Relaxed surfaces of Hf10In3Sb3 (P-62m)

Miller indices refer to the conventional cell with roughly a = 8.5 Å, c = 5.7 Å. A slab's termination, or an adsorbate's site, needn't be the most stable one. Unless it was free, the lattice is the bulk crystal's, which may come from another functional.

A (10-10) slab (20 Hf, 6 In and 6 Sb atoms), relaxed in RPBE:
32
Lattice="5.7681 0 0 0 8.5051 0 0 0 28.1822" pbc="T T F"
In 0 2.546 7.327
Sb 2.884 5.898 7.438
Hf 1.436 8.47 7.987
Hf 4.332 8.47 7.987
Hf 2.884 3.345 8.842
Hf 0 5.213 8.789
Hf 0 2.274 10.339
Sb 2.884 0.911 10.431
Hf 2.884 6.335 10.42
In 0 7.628 10.433
Hf 2.884 3.235 12.194
Hf 0 5.287 12.199
Hf 1.44 8.483 12.891
Hf 4.328 8.483 12.891
In 0 2.561 13.267
Sb 2.884 5.911 13.298
Sb 2.884 1.659 14.885
In 0 6.814 14.916
Hf 1.44 4.23 15.291
Hf 4.328 4.23 15.291
Hf 0 1.034 15.983
Hf 2.884 7.487 15.988
In 0 3.376 17.749
Hf 2.884 2.083 17.762
Sb 2.884 5.164 17.752
Hf 0 6.527 17.843
Hf 2.884 7.598 19.34
Hf 0 0.96 19.394
Hf 1.436 4.217 20.195
Hf 4.332 4.217 20.195
Sb 2.884 1.645 20.745
In 0 6.799 20.855

A (10-10) slab with H added as an adsorbate (1 H, 40 Hf, 12 In and 12 Sb atoms), relaxed in RPBE with the first 32 atoms held:
65
Lattice="5.7681 8.5051 0 -5.7681 8.5051 0 0 0 28.1822" pbc="T T F"
In 0 2.546 6.077
In 0 11.051 6.077
Sb -2.884 5.898 6.188
Sb 2.884 5.898 6.188
Hf -4.332 8.47 6.737
Hf -1.436 8.47 6.737
Hf 1.436 8.47 6.737
Hf 4.332 8.47 6.737
Hf 0 5.213 7.539
Hf 0 13.718 7.539
Hf -2.884 11.85 7.592
Hf 2.884 11.85 7.592
Hf 0 2.274 9.089
Hf 0 10.779 9.089
Hf -2.884 6.335 9.17
Hf 2.884 6.335 9.17
In 0 7.628 9.183
Sb -2.884 9.416 9.181
Sb 2.884 9.416 9.181
In 0 16.134 9.183
Hf 0 5.287 10.949
Hf -2.884 11.74 10.944
Hf 2.884 11.74 10.944
Hf 0 13.792 10.949
Hf -4.328 8.483 11.641
Hf -1.44 8.483 11.641
Hf 1.44 8.483 11.641
Hf 4.328 8.483 11.641
In 0 2.561 12.017
Sb -2.884 5.911 12.048
Sb 2.884 5.911 12.048
In 0 11.066 12.017
Sb -2.874 10.164 13.636
Sb 2.889 10.163 13.636
In 0.002 6.812 13.659
In 0.003 15.318 13.665
Hf -1.441 4.233 14.038
Hf 1.439 4.228 14.036
Hf -1.439 12.739 14.039
Hf 1.436 12.732 14.038
Hf 0.013 1.025 14.73
Hf -2.877 7.487 14.742
Hf 2.88 7.484 14.739
Hf 0.013 9.542 14.716
In -0.001 3.355 16.471
Sb -2.905 5.159 16.498
Sb 2.887 5.161 16.5
Hf -2.923 10.571 16.52
Hf 2.918 10.574 16.519
In -0.004 11.87 16.508
Hf -0.015 6.491 16.581
Hf -0.011 15.036 16.589
Hf -2.915 7.57 18.11
Hf 2.882 7.579 18.105
Hf -0.021 9.378 18.059
Hf -0.021 1.148 18.375
Hf -1.453 4.181 18.908
Hf 1.431 4.188 18.914
Hf -1.437 12.753 18.946
Hf 1.41 12.775 18.949
Sb -2.795 10.144 19.495
Sb 2.756 10.154 19.492
In -0.017 6.76 19.595
In -0.029 15.364 19.59
H -0.013 2.852 19.668

A (10-10) slab with H added as an adsorbate (1 H, 40 Hf, 12 In and 12 Sb atoms), relaxed in RPBE with the first 32 atoms held:
65
Lattice="5.7681 8.5051 0 -5.7681 8.5051 0 0 0 28.1822" pbc="T T F"
In 0 2.546 6.077
In 0 11.051 6.077
Sb -2.884 5.898 6.188
Sb 2.884 5.898 6.188
Hf -4.332 8.47 6.737
Hf -1.436 8.47 6.737
Hf 1.436 8.47 6.737
Hf 4.332 8.47 6.737
Hf 0 5.213 7.539
Hf 0 13.718 7.539
Hf -2.884 11.85 7.592
Hf 2.884 11.85 7.592
Hf 0 2.274 9.089
Hf 0 10.779 9.089
Hf -2.884 6.335 9.17
Hf 2.884 6.335 9.17
In 0 7.628 9.183
Sb -2.884 9.416 9.181
Sb 2.884 9.416 9.181
In 0 16.134 9.183
Hf 0 5.287 10.949
Hf -2.884 11.74 10.944
Hf 2.884 11.74 10.944
Hf 0 13.792 10.949
Hf -4.328 8.483 11.641
Hf -1.44 8.483 11.641
Hf 1.44 8.483 11.641
Hf 4.328 8.483 11.641
In 0 2.561 12.017
Sb -2.884 5.911 12.048
Sb 2.884 5.911 12.048
In 0 11.066 12.017
Sb -2.884 10.157 13.639
Sb 2.884 10.163 13.627
In 0 6.811 13.666
In 0 15.316 13.666
Hf -1.433 4.225 14.029
Hf 1.444 4.229 14.043
Hf -1.444 12.734 14.043
Hf 1.433 12.731 14.029
Hf -0.016 1.032 14.71
Hf 2.884 7.482 14.731
Hf 0.016 9.537 14.71
Hf -2.884 7.485 14.783
In 0.01 3.355 16.489
Sb -2.884 5.115 16.465
Sb 2.884 5.164 16.527
Hf -2.884 10.551 16.528
Hf 2.884 10.568 16.507
In -0.01 11.861 16.489
Hf -0.069 6.503 16.594
Hf 0.069 15.008 16.594
Hf 2.884 7.675 18.043
Hf -0.001 0.953 18.145
Hf 0.001 9.458 18.145
Hf -2.884 7.366 18.27
Hf -1.416 4.255 18.908
Hf 1.416 12.76 18.908
Hf 1.459 4.084 18.962
Hf -1.459 12.589 18.962
H -2.884 5.63 19.549
Sb -2.884 10.013 19.496
Sb 2.884 10.203 19.493
In 0.177 6.761 19.578
In -0.177 15.266 19.578

A (10-10) slab (40 Hf, 12 In and 12 Sb atoms), relaxed in RPBE with the first 32 atoms held:
64
Lattice="5.7681 8.5051 0 -5.7681 8.5051 0 0 0 28.1822" pbc="T T F"
In 0 2.546 6.077
In 0 11.051 6.077
Sb -2.884 5.898 6.188
Sb 2.884 5.898 6.188
Hf -4.332 8.47 6.737
Hf -1.436 8.47 6.737
Hf 1.436 8.47 6.737
Hf 4.332 8.47 6.737
Hf 0 5.213 7.539
Hf 0 13.718 7.539
Hf -2.884 11.85 7.592
Hf 2.884 11.85 7.592
Hf 0 2.274 9.089
Hf 0 10.779 9.089
Hf -2.884 6.335 9.17
Hf 2.884 6.335 9.17
In 0 7.628 9.183
Sb -2.884 9.416 9.181
Sb 2.884 9.416 9.181
In 0 16.134 9.183
Hf 0 5.287 10.949
Hf -2.884 11.74 10.944
Hf 2.884 11.74 10.944
Hf 0 13.792 10.949
Hf -4.328 8.483 11.641
Hf -1.44 8.483 11.641
Hf 1.44 8.483 11.641
Hf 4.328 8.483 11.641
In 0 2.561 12.017
Sb -2.884 5.911 12.048
Sb 2.884 5.911 12.048
In 0 11.066 12.017
Sb -2.885 10.165 13.633
Sb 2.881 10.165 13.634
In -0.001 6.813 13.663
In -0.001 15.319 13.664
Hf -1.438 4.229 14.037
Hf 1.44 4.232 14.037
Hf -1.438 12.734 14.037
Hf 1.44 12.737 14.037
Hf -0.003 1.033 14.734
Hf -2.875 7.486 14.733
Hf 2.876 7.486 14.733
Hf -0.004 9.538 14.73
In 0.003 3.37 16.496
Sb -2.882 5.162 16.497
Sb 2.889 5.161 16.498
Hf -2.887 10.583 16.513
Hf 2.896 10.583 16.514
In 0.003 11.884 16.497
Hf 0.006 6.505 16.59
Hf 0.006 15.042 16.592
Hf -2.87 7.595 18.084
Hf 2.885 7.595 18.084
Hf 0.008 9.442 18.108
Hf 0.008 0.968 18.152
Hf -1.434 4.22 18.943
Hf 1.442 4.217 18.942
Hf -1.435 12.719 18.944
Hf 1.444 12.716 18.943
Sb -2.884 10.145 19.493
Sb 2.896 10.145 19.493
In 0.006 6.8 19.61
In 0.007 15.294 19.6
